Relaxed structures from a DFT study of the reaction SiH2CH3* → SiH(CH3)* + H* (decomposition of an adsorbed fragment; the group's H moves to a surface Ge atom that is three or more bonds from its site, and its Si atom bonds to a surface Ge atom that is two bonds from its site) at the two atoms of one dimer (Ge-SiH2CH3 and Ge-H) on otherwise clean Si(001)-2×1, with its top layer of Ge

They can include metastable forms and reference structures, such as a clean host or a free molecule. Learned potentials proposed many of the starting structures, and made any amorphous part.

A slab (CGe16H40Si97), relaxed in r2SCAN+rVV10 with the first 64 atoms held:
154
Lattice="15.3748 0 0 0 15.3748 0 0 0 25" pbc="T T F"
H 1.922 0.789 6
H 5.766 0.789 6
H 9.609 0.789 6
H 13.453 0.789 6
H 1.922 3.055 6
H 5.766 3.055 6
H 9.609 3.055 6
H 13.453 3.055 6
H 1.922 4.633 6
H 5.766 4.633 6
H 9.609 4.633 6
H 13.453 4.633 6
H 1.922 6.899 6
H 5.766 6.899 6
H 9.609 6.899 6
H 13.453 6.899 6
H 1.922 8.476 6
H 5.766 8.476 6
H 9.609 8.476 6
H 13.453 8.476 6
H 1.922 10.742 6
H 5.766 10.742 6
H 9.609 10.742 6
H 13.453 10.742 6
H 1.922 12.32 6
H 5.766 12.32 6
H 9.609 12.32 6
H 13.453 12.32 6
H 1.922 14.586 6
H 5.766 14.586 6
H 9.609 14.586 6
H 13.453 14.586 6
Si 1.922 1.922 6.968
Si 5.766 1.922 6.968
Si 9.609 1.922 6.968
Si 13.453 1.922 6.968
Si 1.922 5.766 6.968
Si 5.766 5.766 6.968
Si 9.609 5.766 6.968
Si 13.453 5.766 6.968
Si 1.922 9.609 6.968
Si 5.766 9.609 6.968
Si 9.609 9.609 6.968
Si 13.453 9.609 6.968
Si 1.922 13.453 6.968
Si 5.766 13.453 6.968
Si 9.609 13.453 6.968
Si 13.453 13.453 6.968
Si 0 1.922 8.327
Si 3.844 1.922 8.327
Si 7.687 1.922 8.327
Si 11.531 1.922 8.327
Si 0 5.766 8.327
Si 3.844 5.766 8.327
Si 7.687 5.766 8.327
Si 11.531 5.766 8.327
Si 0 9.609 8.327
Si 3.844 9.609 8.327
Si 7.687 9.609 8.327
Si 11.531 9.609 8.327
Si 0 13.453 8.327
Si 3.844 13.453 8.327
Si 7.687 13.453 8.327
Si 11.531 13.453 8.327
Si 3.868 0.003 9.696
Si 7.64 0.003 9.694
Si 11.527 0.007 9.694
Si 15.324 0.001 9.684
Si 3.889 3.836 9.675
Si 7.671 3.838 9.674
Si 11.594 3.831 9.667
Si 15.363 3.842 9.686
Si 3.861 7.694 9.679
Si 7.65 7.691 9.679
Si 11.57 7.7 9.663
Si 15.336 7.69 9.681
Si 3.893 11.529 9.692
Si 7.664 11.53 9.687
Si 11.551 11.524 9.701
Si 15.346 11.53 9.692
Si 9.644 3.81 10.923
Si 9.622 7.723 10.926
Si 1.899 -0.001 10.964
Si 9.576 0.018 11.003
Si 1.947 3.843 10.965
Si 1.908 7.687 10.965
Si 1.936 11.532 10.965
Si 9.597 11.509 11
Si 5.755 0.007 11.148
Si 13.422 0.004 11.114
Si 5.779 3.823 11.099
Si 13.475 3.841 11.117
Si 5.747 7.703 11.103
Si 13.443 7.694 11.108
Si 5.789 11.53 11.137
Si 13.451 11.525 11.131
Si 9.711 5.766 12.14
Si 1.913 1.92 12.301
Si 9.537 1.951 12.346
Si 1.948 5.765 12.302
Si 1.912 9.609 12.301
Si 9.566 9.579 12.341
Si 1.915 13.453 12.302
Si 9.557 13.452 12.301
Si 5.762 5.762 12.443
Si 13.447 1.921 12.52
Si 13.486 5.77 12.496
Si 5.768 9.599 12.54
Si 13.435 9.6 12.532
Si 5.775 13.454 12.538
Si 13.448 13.46 12.514
Si 5.781 1.936 12.556
Si 7.859 5.759 13.48
Si 11.458 5.77 13.699
Si 0.068 1.789 13.8
Si 11.428 1.975 13.782
Si 3.763 2.052 13.792
Si 3.806 5.636 13.792
Si 0.095 5.893 13.785
Si 0.065 9.471 13.798
Si 11.409 9.595 13.788
Si 3.761 9.741 13.791
Si 3.765 13.324 13.794
Si 11.428 13.419 13.761
Si 7.773 13.531 13.823
Si 0.066 13.58 13.797
Si 7.752 1.912 13.911
Si 7.746 9.543 13.869
Ge 2.906 0 14.606
Ge 0.942 3.841 14.602
Ge 2.925 7.681 14.6
Ge 0.924 11.525 14.604
Ge 10.459 0.009 14.672
Ge 10.794 3.912 15.022
Ge 8.299 4.007 15.042
Ge 10.828 7.638 15.018
Ge 8.334 7.498 15.052
Ge 8.307 11.545 15.053
Ge 10.8 11.518 15.057
Ge 8.099 0.002 15.418
Ge 3.325 3.846 15.403
Ge 0.541 7.677 15.407
Ge 3.305 11.532 15.406
Ge 0.522 15.371 15.41
H 11.405 3.929 16.433
H 6.044 5.774 16.449
H 11.415 7.588 16.438
H 7.802 11.567 16.504
H 11.394 11.555 16.472
Si 7.534 5.757 16.573
C 8.042 5.756 18.372
H 9.127 5.756 18.472
H 7.648 4.869 18.872
H 7.648 6.642 18.876

A slab (CGe16H38Si97), relaxed in r2SCAN+rVV10 with the first 64 atoms held:
152
Lattice="15.3748 0 0 0 15.3748 0 0 0 25" pbc="T T F"
H 1.922 0.789 6
H 5.766 0.789 6
H 9.609 0.789 6
H 13.453 0.789 6
H 1.922 3.055 6
H 5.766 3.055 6
H 9.609 3.055 6
H 13.453 3.055 6
H 1.922 4.633 6
H 5.766 4.633 6
H 9.609 4.633 6
H 13.453 4.633 6
H 1.922 6.899 6
H 5.766 6.899 6
H 9.609 6.899 6
H 13.453 6.899 6
H 1.922 8.476 6
H 5.766 8.476 6
H 9.609 8.476 6
H 13.453 8.476 6
H 1.922 10.742 6
H 5.766 10.742 6
H 9.609 10.742 6
H 13.453 10.742 6
H 1.922 12.32 6
H 5.766 12.32 6
H 9.609 12.32 6
H 13.453 12.32 6
H 1.922 14.586 6
H 5.766 14.586 6
H 9.609 14.586 6
H 13.453 14.586 6
Si 1.922 1.922 6.968
Si 5.766 1.922 6.968
Si 9.609 1.922 6.968
Si 13.453 1.922 6.968
Si 1.922 5.766 6.968
Si 5.766 5.766 6.968
Si 9.609 5.766 6.968
Si 13.453 5.766 6.968
Si 1.922 9.609 6.968
Si 5.766 9.609 6.968
Si 9.609 9.609 6.968
Si 13.453 9.609 6.968
Si 1.922 13.453 6.968
Si 5.766 13.453 6.968
Si 9.609 13.453 6.968
Si 13.453 13.453 6.968
Si 0 1.922 8.327
Si 3.844 1.922 8.327
Si 7.687 1.922 8.327
Si 11.531 1.922 8.327
Si 0 5.766 8.327
Si 3.844 5.766 8.327
Si 7.687 5.766 8.327
Si 11.531 5.766 8.327
Si 0 9.609 8.327
Si 3.844 9.609 8.327
Si 7.687 9.609 8.327
Si 11.531 9.609 8.327
Si 0 13.453 8.327
Si 3.844 13.453 8.327
Si 7.687 13.453 8.327
Si 11.531 13.453 8.327
Si 3.868 0.003 9.694
Si 7.642 0.003 9.695
Si 11.524 0.007 9.697
Si 15.325 0.001 9.683
Si 3.889 3.836 9.675
Si 7.673 3.838 9.676
Si 11.593 3.83 9.669
Si 15.365 3.842 9.685
Si 3.859 7.694 9.676
Si 7.65 7.692 9.679
Si 11.568 7.701 9.664
Si 15.338 7.69 9.679
Si 3.893 11.529 9.691
Si 7.666 11.53 9.689
Si 11.55 11.525 9.702
Si 15.348 11.53 9.691
Si 9.645 3.804 10.93
Si 9.622 7.725 10.93
Si 1.9 -0.001 10.963
Si 9.575 0.019 11.012
Si 1.948 3.842 10.965
Si 1.908 7.687 10.964
Si 1.937 11.531 10.965
Si 9.598 11.515 11.006
Si 5.753 0.007 11.144
Si 13.423 0.002 11.111
Si 5.779 3.822 11.099
Si 13.477 3.84 11.114
Si 5.743 7.704 11.098
Si 13.445 7.693 11.105
Si 5.789 11.531 11.137
Si 13.453 11.525 11.128
Si 9.707 5.762 12.142
Si 1.915 1.92 12.301
Si 1.948 5.765 12.301
Si 1.912 9.609 12.301
Si 9.561 9.587 12.348
Si 1.916 13.454 12.301
Si 9.553 13.453 12.318
Si 9.533 1.953 12.365
Si 5.756 5.765 12.437
Si 13.456 1.92 12.515
Si 13.491 5.768 12.491
Si 5.764 9.596 12.537
Si 13.441 9.6 12.527
Si 5.772 13.456 12.536
Si 13.455 13.459 12.51
Si 5.778 1.933 12.554
Si 7.85 5.766 13.477
Si 11.468 5.769 13.695
Si 0.071 1.787 13.8
Si 11.448 1.97 13.786
Si 3.763 2.052 13.792
Si 3.805 5.638 13.79
Si 0.096 5.892 13.784
Si 0.067 9.468 13.799
Si 11.421 9.591 13.785
Si 3.76 9.741 13.791
Si 3.765 13.326 13.792
Si 11.445 13.415 13.767
Si 7.76 13.546 13.827
Si 0.069 13.579 13.796
Si 7.739 1.897 13.916
Si 7.737 9.538 13.869
Ge 2.905 0.002 14.607
Ge 0.942 3.839 14.601
Ge 2.924 7.682 14.601
Ge 0.924 11.523 14.603
Ge 10.483 0.006 14.674
Ge 10.767 3.906 14.991
Ge 8.259 4.005 15.038
Ge 10.831 7.636 15.013
Ge 8.273 11.549 15.048
Ge 10.782 11.515 15.04
Ge 8.337 7.496 15.053
Ge 8.11 0.002 15.43
Ge 3.326 3.847 15.402
Ge 0.54 7.675 15.408
Ge 3.306 11.533 15.405
Ge 0.52 15.369 15.412
H 11.417 7.588 16.434
H 6.039 5.793 16.464
H 7.777 11.564 16.502
Si 7.529 5.762 16.576
C 8.055 5.75 18.369
H 9.142 5.742 18.457
H 7.662 4.862 18.869
H 7.672 6.635 18.882
